Relaxed structures: P-4m2 AlInAs2(100) [zincblende (110)] on Pmc21 ScAlN2(110) [wurtzite (10-10)]

4 cells of AlInAs2(100) on 3 of ScAlN2(110), with [010] along [1-11]; the film is strained by +2.8% and +0.1% in the plane and −0.9% along its normal. The learned potential PET-MAD placed the film on the substrate, for up to three pairs of terminations. DFT then relaxed up to 6 Å on each side of the interface, with the rest of the substrate held and the rest of the film rigid, and the same atoms of each slab alone.

The interface (66 Al, 48 As, 24 In, 84 N and 42 Sc atoms), relaxed in r2SCAN+rVV10:
264
Lattice="4.9339 6.7844 0 -9.8678 6.7844 0 0 0 57.6" pbc="T T F"
Sc -2.418 4.677 7.281
Sc 2.516 4.677 7.281
Sc -2.418 11.462 7.281
N -0.53 1.122 7.398
N -5.371 4.73 7.44
N -0.437 4.73 7.44
N -5.464 7.907 7.398
N -0.53 7.907 7.398
N -5.371 11.514 7.44
Al -7.2 8.007 7.762
Al -2.266 8.007 7.762
Al 2.668 8.007 7.762
N -7.933 6.409 8.214
Al -4.899 6.357 8.247
N -2.999 6.409 8.214
Al 0.035 6.357 8.247
N 1.935 6.409 8.214
Al -4.899 13.141 8.247
Sc -0.011 2.88 8.271
Sc -4.944 9.665 8.271
Sc -0.011 9.665 8.271
N -2.77 2.896 8.375
N -7.704 9.681 8.375
N -2.77 9.681 8.375
Sc -7.413 6.293 10.241
Sc -2.479 6.293 10.241
Sc 2.455 6.294 10.241
N -5.261 6.376 10.209
N -0.327 6.376 10.209
N 4.607 6.376 10.209
N -0.497 2.753 10.299
Al -2.368 2.873 10.293
N -5.431 9.538 10.299
N -0.497 9.538 10.299
Al -7.302 9.657 10.293
Al -2.368 9.657 10.293
N -7.898 8.082 11.103
N -2.964 8.082 11.103
N 1.97 8.082 11.103
Al 0.078 1.21 11.173
Sc -4.944 4.517 11.216
Sc -0.01 4.517 11.216
Al -4.856 7.995 11.173
Al 0.078 7.995 11.173
Sc -4.944 11.301 11.216
N -2.776 4.477 11.26
N 2.157 4.477 11.26
N -2.776 11.261 11.26
N -0.308 1.225 13.077
Al -2.375 4.495 13.146
Al 2.559 4.495 13.146
Sc -7.404 7.968 13.101
N -5.242 8.01 13.077
Sc -2.47 7.968 13.101
N -0.308 8.01 13.077
Sc 2.464 7.968 13.101
Al -2.375 11.279 13.146
N -5.431 4.391 13.204
N -0.497 4.391 13.204
N -5.431 11.176 13.204
N -2.964 2.951 14.013
N 1.97 2.951 14.013
N -2.964 9.735 14.013
Al 0.092 2.847 14.072
N -7.709 6.117 14.14
N -2.775 6.117 14.14
N 2.159 6.117 14.14
Sc -4.937 6.158 14.117
Sc -0.003 6.158 14.117
Al -4.842 9.631 14.072
Al 0.092 9.631 14.072
Sc -4.937 12.943 14.117
Sc -2.47 2.81 15.997
N -0.308 2.852 15.974
Al -7.309 6.121 16.043
Al -2.375 6.121 16.043
Al 2.559 6.121 16.043
Sc -7.404 9.594 15.997
N -5.242 9.636 15.974
Sc -2.47 9.594 15.997
N -0.308 9.636 15.974
N -5.431 6.018 16.101
N -0.497 6.018 16.101
N -5.431 12.802 16.101
N -2.964 4.577 16.91
N 1.97 4.577 16.91
N -2.964 11.361 16.91
Sc -0.003 1 17.013
Al -4.842 4.473 16.968
Al 0.092 4.473 16.968
N -7.709 7.743 17.037
N -2.775 7.743 17.037
N 2.159 7.743 17.037
Sc -4.937 7.785 17.013
Sc -0.003 7.785 17.013
Al -4.842 11.258 16.968
Sc -2.47 4.436 18.893
Sc 2.464 4.436 18.893
N -5.242 4.478 18.87
N -0.308 4.478 18.87
Al -7.309 7.748 18.939
Al -2.375 7.748 18.939
Al 2.559 7.748 18.939
Sc -2.47 11.221 18.893
N -5.242 11.262 18.87
N -0.497 0.86 18.997
N -5.431 7.644 18.997
N -0.497 7.644 18.997
N -7.898 6.203 19.806
N -2.964 6.203 19.806
N 1.97 6.203 19.806
N -2.775 2.585 19.933
Sc -0.003 2.627 19.91
Al -4.842 6.1 19.864
Al 0.092 6.1 19.864
N -7.709 9.37 19.933
Sc -4.937 9.411 19.91
N -2.775 9.37 19.933
Sc -0.003 9.411 19.91
Al -4.842 12.884 19.864
N -5.264 6.14 21.738
N -0.29 6.091 21.737
Al -2.375 2.618 21.828
Sc -7.434 6.12 21.798
Sc -2.433 6.06 21.765
Sc 2.437 6.066 21.838
Al -7.32 9.319 21.841
Al -2.373 9.388 21.821
N -5.264 12.93 21.786
N -0.497 2.498 21.894
N -5.434 9.237 21.881
N -0.49 9.333 21.905
Al -4.798 7.717 22.746
Al 0.09 7.726 22.659
N -2.921 7.807 22.662
N 1.959 7.88 22.677
Sc -4.959 11.041 22.726
N -2.833 11.035 22.706
Al 0.064 0.971 22.829
N 2.12 4.119 22.771
Sc -0.031 4.248 22.808
Sc -4.915 4.367 22.758
N -2.77 4.249 22.892
N -7.894 7.836 22.878
N -0.295 7.644 24.513
Al 2.582 4.073 24.624
Sc -2.404 7.555 24.646
Al -2.452 11.183 24.577
N -0.456 1.06 24.707
N -5.52 4.502 24.699
N -5.038 7.705 24.686
Sc 2.286 7.88 24.692
N -5.408 10.792 24.7
N -0.553 4.122 24.799
Al -2.456 4.225 24.863
Sc -7.385 7.654 24.892
N 2.303 5.851 25.169
Al -0.451 9.458 25.196
N -2.487 9.456 25.312
Al -4.419 9.379 25.46
N -8.189 5.812 25.554
Sc 0.286 5.89 25.564
Sc -5.416 12.692 25.601
Al 0.055 2.612 25.672
N -3.546 2.83 25.694
N 1.962 2.714 25.893
N -2.691 5.825 25.946
Sc -4.798 6.003 25.875
Al -3.261 12.306 27.412
Al 1.397 9.213 27.514
Al -1.872 5.648 27.649
Al -7.017 9.348 27.577
As -1.239 3.21 27.796
As -4.595 10.168 27.759
As -6.329 6.956 27.866
As 0.381 6.952 27.948
As -0.212 10.072 29.441
As -5.102 13.311 29.393
In -2.799 9.219 29.537
In 2.143 5.896 29.595
As -2.765 6.593 29.724
As 2.113 3.285 29.784
In -0.273 2.296 29.976
In -5.242 5.856 29.962
Al 0.815 9.258 31.64
Al -4.125 12.603 31.625
Al -1.515 5.852 31.726
As 0.808 6.782 31.705
Al -6.463 9.261 31.712
As -4.111 10.123 31.666
As -1.788 3.38 31.779
As -6.753 6.799 31.817
In -0.338 2.472 33.763
As 2.204 3.234 33.761
In -5.272 5.864 33.763
In 2.128 5.864 33.763
As -2.73 6.626 33.761
As 4.67 6.626 33.761
In -2.805 9.256 33.763
As -0.263 10.018 33.761
As -1.711 3.382 35.813
Al -1.579 5.856 35.812
As -6.645 6.774 35.813
As 0.756 6.774 35.813
Al -6.513 9.248 35.812
Al 0.888 9.249 35.812
As -4.178 10.166 35.813
Al -4.046 12.641 35.812
In -0.338 2.472 37.865
As 2.204 3.234 37.863
In -5.272 5.864 37.865
In 2.128 5.864 37.865
As -2.73 6.626 37.863
As 4.67 6.626 37.863
In -2.805 9.256 37.865
As -0.263 10.018 37.863
As -1.711 3.382 39.916
Al -1.579 5.856 39.914
As -6.645 6.774 39.916
As 0.756 6.774 39.916
Al -6.513 9.248 39.914
Al 0.888 9.249 39.914
As -4.178 10.166 39.916
Al -4.046 12.641 39.914
In -0.338 2.472 41.967
As 2.204 3.234 41.965
In -5.272 5.864 41.967
In 2.128 5.864 41.967
As -2.73 6.626 41.965
As 4.67 6.626 41.965
In -2.805 9.256 41.967
As -0.263 10.018 41.965
As -1.711 3.382 44.018
Al -1.579 5.856 44.017
As -6.645 6.774 44.018
As 0.756 6.774 44.018
Al -6.513 9.248 44.017
Al 0.888 9.249 44.017
As -4.178 10.166 44.018
Al -4.046 12.641 44.017
In -0.323 2.469 46.044
In -5.257 5.861 46.044
In 2.144 5.861 46.044
In -2.79 9.253 46.044
As 2.228 3.225 46.079
As -2.706 6.617 46.079
As 4.695 6.617 46.079
As -0.239 10.009 46.079
As -1.715 3.372 48.127
As -6.649 6.765 48.127
As 0.752 6.765 48.127
As -4.182 10.157 48.127
Al -1.584 5.846 48.181
Al -6.517 9.238 48.181
Al 0.883 9.238 48.181
Al -4.05 12.63 48.181
In 0.028 2.226 49.679
In -4.906 5.618 49.679
In 2.495 5.618 49.679
In -2.439 9.011 49.679
As -2.567 6.514 50.332
As -7.501 9.906 50.332
As -0.1 9.906 50.332
As -5.034 13.298 50.332

The strained slab of P-4m2 AlInAs2(100) [zincblende (110)] alone (24 Al, 48 As and 24 In atoms), relaxed in r2SCAN+rVV10:
96
Lattice="4.9339 6.7844 0 -9.8678 6.7844 0 0 0 36" pbc="T T F"
As -1.603 3.28 6.482
As -6.537 6.673 6.482
As 0.864 6.673 6.482
As -4.07 10.065 6.482
Al -1.243 5.6 7.235
Al -6.176 8.993 7.235
Al 1.224 8.993 7.235
Al -3.709 12.385 7.235
In -0.355 2.473 8.688
In -5.289 5.865 8.689
In 2.111 5.865 8.688
In -2.822 9.257 8.689
As 2.185 3.24 8.854
As -2.749 6.631 8.854
As 4.652 6.632 8.854
As -0.282 10.024 8.854
As -1.679 3.348 10.833
As -6.613 6.74 10.833
As 0.788 6.74 10.833
As -4.146 10.132 10.833
Al -1.565 5.837 10.892
Al -6.499 9.229 10.892
Al 0.902 9.229 10.893
Al -4.032 12.621 10.893
In -0.331 2.465 12.923
As 2.211 3.227 12.921
In -5.265 5.857 12.923
In 2.136 5.857 12.923
As -2.723 6.619 12.921
As 4.678 6.619 12.921
In -2.798 9.249 12.923
As -0.256 10.011 12.921
As -1.704 3.375 14.973
Al -1.572 5.849 14.972
As -6.638 6.767 14.973
As 0.763 6.767 14.973
Al -6.505 9.242 14.972
Al 0.895 9.242 14.972
As -4.17 10.159 14.973
Al -4.039 12.634 14.972
In -0.331 2.465 17.025
As 2.211 3.227 17.023
In -5.265 5.857 17.025
In 2.136 5.857 17.025
As -2.723 6.619 17.023
As 4.678 6.619 17.023
In -2.798 9.249 17.025
As -0.256 10.011 17.023
As -1.704 3.375 19.076
Al -1.572 5.849 19.074
As -6.638 6.767 19.076
As 0.763 6.767 19.076
Al -6.505 9.242 19.074
Al 0.895 9.242 19.074
As -4.17 10.159 19.076
Al -4.039 12.634 19.074
In -0.331 2.465 21.128
As 2.211 3.227 21.125
In -5.265 5.857 21.128
In 2.136 5.857 21.128
As -2.723 6.619 21.125
As 4.678 6.619 21.125
In -2.798 9.249 21.128
As -0.256 10.011 21.125
As -1.704 3.375 23.178
Al -1.572 5.849 23.177
As -6.638 6.767 23.178
As 0.763 6.767 23.178
Al -6.505 9.242 23.177
Al 0.895 9.242 23.177
As -4.17 10.159 23.178
Al -4.039 12.634 23.177
In -0.316 2.462 25.204
As 2.236 3.218 25.239
In -5.25 5.854 25.204
In 2.151 5.854 25.204
As -2.698 6.61 25.239
As 4.703 6.61 25.239
In -2.783 9.246 25.204
As -0.231 10.003 25.239
As -1.707 3.366 27.287
Al -1.576 5.839 27.341
As -6.641 6.758 27.287
As 0.76 6.758 27.287
Al -6.51 9.231 27.341
Al 0.891 9.231 27.341
As -4.174 10.15 27.287
Al -4.043 12.623 27.341
In 0.035 2.219 28.839
In -4.899 5.612 28.839
In 2.502 5.612 28.839
In -2.431 9.004 28.839
As -2.559 6.507 29.492
As -7.493 9.899 29.492
As -0.092 9.899 29.492
As -5.026 13.291 29.492

The interface (66 Al, 48 As, 24 In, 84 N and 42 Sc atoms), relaxed in r2SCAN+rVV10:
264
Lattice="4.9339 6.7844 0 -9.8678 6.7844 0 0 0 57.6" pbc="T T F"
Sc -2.418 4.677 7.135
Sc 2.516 4.677 7.135
Sc -2.418 11.462 7.135
N -0.53 1.122 7.252
N -5.371 4.73 7.294
N -0.437 4.73 7.294
N -5.464 7.907 7.252
N -0.53 7.907 7.252
N -5.371 11.514 7.294
Al -7.2 8.007 7.616
Al -2.266 8.007 7.616
Al 2.668 8.007 7.616
Sc -0.011 2.88 8.124
N -7.933 6.409 8.067
Al -4.899 6.357 8.1
N -2.999 6.409 8.067
Al 0.035 6.357 8.1
N 1.935 6.409 8.067
Sc -4.944 9.665 8.124
Sc -0.011 9.665 8.124
Al -4.899 13.141 8.1
N -2.77 2.896 8.229
N -7.704 9.681 8.229
N -2.77 9.681 8.229
Al -2.368 2.873 10.146
Sc -7.413 6.293 10.094
Sc -2.479 6.293 10.094
Sc 2.455 6.294 10.094
N -5.261 6.376 10.063
N -0.327 6.376 10.063
N 4.607 6.376 10.063
Al -7.302 9.657 10.146
Al -2.368 9.657 10.146
N -0.497 2.753 10.153
N -5.431 9.538 10.153
N -0.497 9.538 10.153
Al 0.078 1.21 11.027
Al -4.856 7.995 11.027
Al 0.078 7.995 11.027
N -7.898 8.082 10.957
N -2.964 8.082 10.957
N 1.97 8.082 10.957
Sc -4.944 4.517 11.069
N -2.776 4.477 11.114
Sc -0.01 4.517 11.069
N 2.157 4.477 11.114
Sc -4.944 11.301 11.069
N -2.776 11.261 11.114
N -0.308 1.225 12.931
N -5.242 8.01 12.931
N -0.308 8.01 12.931
Al -2.375 4.495 13
Al 2.559 4.495 13
Sc -7.404 7.968 12.954
Sc -2.47 7.968 12.954
Sc 2.464 7.968 12.954
Al -2.375 11.279 13
N -5.431 4.391 13.058
N -0.497 4.391 13.058
N -5.431 11.176 13.058
Al 0.092 2.847 13.925
N -2.964 2.951 13.867
N 1.97 2.951 13.867
Al -4.842 9.631 13.925
Al 0.092 9.631 13.925
N -2.964 9.735 13.867
N -7.709 6.117 13.994
N -2.775 6.117 13.994
N 2.159 6.117 13.994
Sc -4.937 6.158 13.97
Sc -0.003 6.158 13.97
Sc -4.937 12.943 13.97
N -0.308 2.852 15.827
N -5.242 9.636 15.827
N -0.308 9.636 15.827
Sc -2.47 2.81 15.851
Al -7.309 6.121 15.896
Al -2.375 6.121 15.896
Al 2.559 6.121 15.896
Sc -7.404 9.594 15.851
Sc -2.47 9.594 15.851
N -5.431 6.018 15.954
N -0.497 6.018 15.954
N -5.431 12.802 15.954
Al -4.842 4.473 16.822
Al 0.092 4.473 16.822
N -2.964 4.577 16.763
N 1.97 4.577 16.763
Al -4.842 11.258 16.822
N -2.964 11.361 16.763
Sc -0.003 1 16.867
N -7.709 7.743 16.89
N -2.775 7.743 16.89
N 2.159 7.743 16.89
Sc -4.937 7.785 16.867
Sc -0.003 7.785 16.867
Sc -2.47 4.436 18.747
Sc 2.464 4.436 18.747
N -5.242 4.478 18.724
N -0.308 4.478 18.724
Sc -2.47 11.221 18.747
N -5.242 11.262 18.724
Al -7.309 7.748 18.793
Al -2.375 7.748 18.793
Al 2.559 7.748 18.793
N -0.497 0.86 18.851
N -5.431 7.644 18.851
N -0.497 7.644 18.851
Al -4.842 6.1 19.718
Al 0.092 6.1 19.718
N -7.898 6.203 19.66
N -2.964 6.203 19.66
N 1.97 6.203 19.66
Al -4.842 12.884 19.718
N -2.775 2.585 19.787
Sc -0.003 2.627 19.763
N -7.709 9.37 19.787
Sc -4.937 9.411 19.763
N -2.775 9.37 19.787
Sc -0.003 9.411 19.763
N -5.263 6.134 21.639
Sc -2.501 6.109 21.648
N -0.331 6.144 21.593
Sc 2.501 6.06 21.62
N -5.222 12.866 21.596
Al -2.379 2.599 21.68
Sc -7.429 6.059 21.688
N -5.428 9.298 21.746
Al -2.381 9.333 21.69
N -0.493 9.251 21.744
Al -7.307 9.405 21.675
N -0.496 2.535 21.764
Al 0.092 0.932 22.522
N 2.006 7.803 22.527
N -7.909 7.874 22.509
N -2.841 4.242 22.564
Sc -4.958 4.256 22.619
Sc 0.024 4.361 22.598
Al 0.131 7.722 22.609
Al -4.869 7.757 22.65
N -2.796 10.912 22.646
N 2.171 4.244 22.721
N -2.969 7.839 22.68
Sc -4.964 11.038 22.688
N -0.28 0.837 24.397
Al -2.443 4.406 24.437
N -0.575 4.492 24.53
Sc 2.544 7.55 24.508
Sc -7.577 7.877 24.521
N -5.389 7.852 24.519
Al -2.325 10.877 24.506
N -5.374 4.013 24.636
N -0.146 7.728 24.558
Al 2.455 4.229 24.694
Sc -2.458 7.682 24.679
N -5.505 10.927 24.694
Al -0.415 2.678 25.029
N -7.551 5.862 25.053
N -2.476 2.678 25.177
Al 0.54 9.363 25.342
N -3.213 5.86 25.373
Sc -5.342 5.967 25.45
N 1.425 2.802 25.479
Al -4.88 9.39 25.481
Sc -4.626 12.663 25.481
N -3.009 9.487 25.648
N 2.159 5.826 25.704
Sc 0.098 6 25.717
In 1.323 2.3 27.625
In -3.292 5.355 27.596
In -2.125 9.335 27.643
In 3.027 5.577 27.729
As -6.063 9.813 27.765
As 0.514 9.783 27.798
As -1.245 6.806 27.946
As -9.277 6.592 27.992
As -5.375 6.545 29.388
As -0.502 3.289 29.457
Al -2.887 2.269 29.631
Al -7.8 5.763 29.732
As 1.931 6.585 29.835
Al -0.382 5.747 29.926
Al -5.284 8.998 29.878
As -3.067 10.083 29.903
In 0.766 2.365 31.649
In -4.17 5.707 31.637
As -3.92 3.083 31.74
In 3.439 5.678 31.789
As -8.873 6.538 31.81
In -1.508 9.09 31.766
As -6.531 9.835 31.814
As -1.624 6.475 31.877
Al -2.82 2.29 33.808
As -0.485 3.208 33.81
Al -7.754 5.683 33.808
Al -0.353 5.683 33.808
As -5.419 6.6 33.81
As 1.982 6.6 33.81
Al -5.287 9.075 33.808
As -2.952 9.992 33.81
In 0.888 2.298 35.862
As -3.971 3.06 35.859
In -4.046 5.69 35.862
In 3.355 5.69 35.862
As -8.905 6.452 35.859
As -1.504 6.452 35.859
In -1.579 9.082 35.862
As -6.438 9.844 35.859
Al -2.82 2.29 37.911
As -0.485 3.208 37.912
Al -7.754 5.683 37.911
Al -0.353 5.683 37.911
As -5.419 6.6 37.912
As 1.982 6.6 37.912
Al -5.287 9.075 37.911
As -2.952 9.992 37.912
In 0.888 2.298 39.964
As -3.971 3.06 39.962
In -4.046 5.69 39.964
In 3.355 5.69 39.964
As -8.905 6.452 39.962
As -1.504 6.452 39.962
In -1.579 9.082 39.964
As -6.438 9.844 39.962
Al -2.82 2.29 42.013
As -0.485 3.208 42.015
Al -7.754 5.683 42.013
Al -0.353 5.683 42.013
As -5.419 6.6 42.015
As 1.982 6.6 42.015
Al -5.287 9.075 42.013
As -2.952 9.992 42.015
In 0.888 2.298 44.067
As -3.971 3.06 44.064
In -4.046 5.69 44.067
In 3.355 5.69 44.067
As -8.905 6.452 44.064
As -1.504 6.452 44.064
In -1.579 9.082 44.067
As -6.438 9.844 44.064
Al -2.81 2.275 46.091
As -0.468 3.186 46.144
Al -7.744 5.667 46.091
Al -0.344 5.667 46.091
As -5.402 6.578 46.144
As 1.999 6.578 46.144
Al -5.277 9.059 46.091
As -2.935 9.97 46.144
As -3.998 3.072 48.117
As -8.932 6.464 48.117
As -1.531 6.464 48.117
As -6.465 9.856 48.117
In 0.862 2.305 48.283
In -4.072 5.697 48.283
In 3.329 5.698 48.283
In -1.605 9.09 48.283
Al -2.504 2.052 49.746
Al -7.438 5.444 49.746
Al -0.037 5.444 49.746
Al -4.971 8.836 49.746
As -0.395 3.122 50.478
As -5.329 6.514 50.478
As 2.072 6.514 50.478
As -2.862 9.906 50.478

The strained slab of P-4m2 AlInAs2(100) [zincblende (110)] alone (24 Al, 48 As and 24 In atoms), relaxed in r2SCAN+rVV10:
96
Lattice="4.9339 6.7844 0 -9.8678 6.7844 0 0 0 36" pbc="T T F"
As -3.817 2.953 6.502
As -8.751 6.345 6.501
As -1.351 6.345 6.502
As -6.285 9.737 6.501
In 1.24 2.058 7.143
In -3.694 5.45 7.143
In 3.707 5.45 7.143
In -1.226 8.842 7.143
Al -2.838 2.292 8.659
As -0.492 3.202 8.702
Al -7.772 5.685 8.659
Al -0.371 5.685 8.659
As -5.426 6.593 8.702
As 1.976 6.594 8.703
Al -5.305 9.077 8.659
As -2.959 9.986 8.702
In 0.895 2.3 10.785
As -3.957 3.058 10.764
In -4.039 5.692 10.785
In 3.362 5.692 10.785
As -8.89 6.45 10.764
As -1.49 6.45 10.764
In -1.572 9.084 10.785
As -6.423 9.842 10.764
Al -2.821 2.291 12.822
As -0.486 3.209 12.824
Al -7.755 5.684 12.822
Al -0.354 5.684 12.822
As -5.42 6.601 12.824
As 1.981 6.601 12.824
Al -5.288 9.076 12.822
As -2.953 9.994 12.824
In 0.887 2.299 14.876
As -3.972 3.061 14.874
In -4.047 5.691 14.876
In 3.354 5.691 14.876
As -8.906 6.453 14.874
As -1.505 6.453 14.874
In -1.58 9.084 14.876
As -6.439 9.845 14.874
Al -2.821 2.291 16.925
As -0.486 3.209 16.927
Al -7.755 5.684 16.925
Al -0.354 5.684 16.925
As -5.42 6.601 16.927
As 1.981 6.601 16.927
Al -5.288 9.076 16.925
As -2.953 9.994 16.927
In 0.887 2.299 18.978
As -3.972 3.061 18.976
In -4.047 5.691 18.978
In 3.354 5.691 18.978
As -8.906 6.453 18.976
As -1.505 6.453 18.976
In -1.58 9.084 18.978
As -6.439 9.845 18.976
Al -2.821 2.291 21.027
As -0.486 3.209 21.029
Al -7.755 5.684 21.027
Al -0.354 5.684 21.027
As -5.42 6.601 21.029
As 1.981 6.601 21.029
Al -5.288 9.076 21.027
As -2.953 9.994 21.029
In 0.887 2.299 23.081
As -3.972 3.061 23.078
In -4.047 5.691 23.081
In 3.354 5.691 23.081
As -8.906 6.453 23.078
As -1.505 6.453 23.078
In -1.58 9.084 23.081
As -6.439 9.845 23.078
Al -2.812 2.276 25.105
Al -7.745 5.668 25.105
Al -0.345 5.668 25.105
Al -5.279 9.06 25.105
As -0.469 3.187 25.158
As -5.403 6.579 25.158
As 1.998 6.579 25.158
As -2.936 9.971 25.158
As -3.999 3.073 27.132
As -8.933 6.465 27.132
As -1.532 6.465 27.132
As -6.466 9.857 27.132
In 0.861 2.306 27.297
In -4.073 5.699 27.297
In 3.328 5.699 27.297
In -1.606 9.091 27.297
Al -2.505 2.053 28.76
Al -7.439 5.445 28.76
Al -0.038 5.445 28.76
Al -4.972 8.838 28.76
As -0.396 3.123 29.492
As -5.33 6.515 29.492
As 2.071 6.515 29.492
As -2.863 9.907 29.492
